Relaxed structures: P63mc AlN(0001)A on P-3m1 CaMg2N2(0001)

4 cells of AlN(0001)A on 3 of CaMg2N2(0001), with [2-1-10] along [1-100]; the film is strained by −1.6% and −1.6% in the plane and +0.9% along its normal. The learned potential PET-MAD placed the film on the substrate, for up to three pairs of terminations. DFT then relaxed up to 6 Å on each side of the interface, with the rest of the substrate held and the rest of the film rigid, and the same atoms of each slab alone.

The interface (36 Al, 9 Ca, 18 Mg and 54 N atoms), relaxed in r2SCAN+rVV10:
117
Lattice="0 6.1023 0 -5.2847 -3.0511 0 0 0 53.76" pbc="T T F"
Mg -3.523 -2.032 7.138
Mg -1.761 1.019 7.138
Mg 0 4.07 7.138
N -5.284 -1.016 7.729
N -1.761 -1.016 7.729
N -3.522 2.035 7.729
Ca -5.278 -3.047 9.331
Ca -3.517 0.004 9.331
Ca -1.755 3.055 9.331
N -5.284 1.017 10.957
N -1.761 1.017 10.957
N -3.522 4.068 10.957
Mg -5.284 -1.017 11.502
Mg -1.761 -1.017 11.502
Mg -3.523 2.034 11.502
Mg -3.523 -2.034 13.191
Mg -1.762 1.017 13.191
Mg 0 4.068 13.191
N -1.762 -1.017 13.749
N -3.523 2.034 13.749
N 0 2.034 13.749
Ca -3.523 0 15.366
Ca 0 0 15.366
Ca -1.762 3.051 15.366
N -3.523 -2.034 16.982
N -1.762 1.017 16.982
N 0 4.068 16.982
Mg -1.762 -1.017 17.541
Mg -3.523 2.034 17.541
Mg 0 2.034 17.541
Mg -3.509 4.02 19.228
Mg -0.028 4.109 19.228
Mg -1.736 1.03 19.263
N -5.257 -0.997 19.791
N -1.787 -1.021 19.777
N -3.534 2.012 19.784
Ca -3.53 -0.02 21.221
Ca -5.248 -2.913 21.534
Ca -1.622 3.038 21.508
N -1.834 0.972 22.672
N -3.419 3.878 23.145
N -0.142 4.321 23.212
Mg -3.47 1.841 23.343
Mg -1.959 -0.883 23.371
Mg -0.483 1.862 24.522
Al -3.227 3.612 25.067
Al -0.244 4.766 25.115
N -2.308 2.044 25.602
N -4.913 -2.745 25.687
N -2.084 -1.137 25.656
Al -3.026 0.411 25.708
N -4.784 0.228 25.811
Al -4.836 -2.661 27.52
Al -2.125 2.018 27.515
Al -2.096 -1.175 27.605
Al -4.831 0.343 27.634
N -2.991 0.406 28.093
N -0.419 1.893 28.237
N -3.058 3.47 28.196
N -0.372 4.949 28.233
Al -3.019 0.399 30.056
Al -0.394 1.91 30.096
Al -3.036 3.445 30.081
Al -0.384 4.972 30.099
N -4.791 -2.658 30.703
N -2.149 -1.133 30.703
N -4.791 0.393 30.703
N -2.149 1.919 30.703
Al -4.791 -2.659 32.595
Al -2.148 -1.133 32.595
Al -4.791 0.392 32.595
Al -2.148 1.918 32.595
N -3.029 0.392 33.211
N -0.387 1.918 33.211
N -3.029 3.443 33.211
N -0.387 4.969 33.211
Al -3.029 0.393 35.104
Al -0.387 1.918 35.104
Al -3.029 3.444 35.104
Al -0.387 4.969 35.104
N -4.791 -2.658 35.72
N -2.149 -1.133 35.72
N -4.791 0.393 35.72
N -2.149 1.919 35.72
Al -4.791 -2.659 37.613
Al -2.148 -1.133 37.613
Al -4.791 0.392 37.613
Al -2.148 1.918 37.613
N -3.029 0.392 38.229
N -0.387 1.918 38.229
N -3.029 3.443 38.229
N -0.387 4.969 38.229
Al -3.029 0.393 40.122
Al -0.387 1.918 40.122
Al -3.029 3.444 40.122
Al -0.387 4.969 40.122
N -4.791 -2.658 40.738
N -2.149 -1.133 40.738
N -4.791 0.393 40.738
N -2.149 1.919 40.738
Al -4.801 -2.644 42.632
Al -2.15 -1.134 42.609
Al -4.801 0.377 42.631
Al -2.132 1.917 42.631
N -3.035 0.4 43.189
N -3.035 3.434 43.189
N -0.379 4.968 43.191
N -0.388 1.917 43.392
Al -2.984 0.308 45.049
Al -2.982 3.522 45.05
Al -0.482 4.966 45.051
Al -0.387 1.915 45.423
N -2.15 -1.136 45.602
N -4.734 0.49 45.828
N -2.266 1.913 45.827
N -4.733 3.339 45.827
Al -3.909 1.915 46.683

The strained slab of P63mc AlN(0001)A alone (36 Al and 36 N atoms), relaxed in r2SCAN+rVV10:
72
Lattice="0 6.1023 0 -5.2847 -3.0511 0 0 0 34.56" pbc="T T F"
Al -3.053 0.432 6.661
Al -3.05 3.408 6.66
Al -0.341 4.969 6.662
N -4.789 -2.66 6.924
N -2.148 -1.131 6.9
N -4.79 0.395 6.925
N -2.152 1.919 6.924
Al -4.812 -2.621 8.779
Al -4.812 0.357 8.778
Al -2.106 1.919 8.779
Al -2.148 -1.132 8.891
N -3.03 0.395 9.419
N -3.03 3.443 9.419
N -0.384 4.97 9.419
N -0.387 1.919 9.473
Al -3.032 0.398 11.319
Al -0.387 1.919 11.334
Al -3.032 3.441 11.319
Al -0.382 4.97 11.319
N -4.791 -2.658 11.942
N -2.148 -1.132 11.942
N -4.791 0.393 11.942
N -2.148 1.919 11.942
Al -4.79 -2.658 13.835
Al -2.148 -1.133 13.835
Al -4.79 0.393 13.835
Al -2.148 1.918 13.835
N -3.029 0.393 14.451
N -0.386 1.918 14.451
N -3.029 3.444 14.451
N -0.386 4.969 14.451
Al -3.029 0.393 16.343
Al -0.387 1.919 16.343
Al -3.029 3.444 16.343
Al -0.387 4.97 16.343
N -4.791 -2.658 16.96
N -2.148 -1.132 16.96
N -4.791 0.393 16.96
N -2.148 1.919 16.96
Al -4.79 -2.658 18.853
Al -2.148 -1.133 18.853
Al -4.79 0.393 18.853
Al -2.148 1.918 18.853
N -3.029 0.393 19.468
N -0.386 1.918 19.468
N -3.029 3.444 19.468
N -0.386 4.969 19.468
Al -3.029 0.393 21.361
Al -0.387 1.919 21.361
Al -3.029 3.444 21.361
Al -0.387 4.97 21.361
N -4.791 -2.658 21.978
N -2.148 -1.132 21.978
N -4.791 0.393 21.978
N -2.148 1.919 21.978
Al -2.15 -1.134 23.848
Al -4.801 -2.644 23.871
Al -4.801 0.377 23.87
Al -2.132 1.917 23.87
N -3.035 0.4 24.429
N -3.035 3.435 24.429
N -0.379 4.968 24.43
N -0.388 1.918 24.632
Al -2.983 0.308 26.288
Al -2.981 3.522 26.289
Al -0.481 4.966 26.291
Al -0.387 1.915 26.662
N -2.15 -1.136 26.841
N -4.733 0.49 27.067
N -2.266 1.914 27.066
N -4.732 3.339 27.067
Al -3.909 1.915 27.922
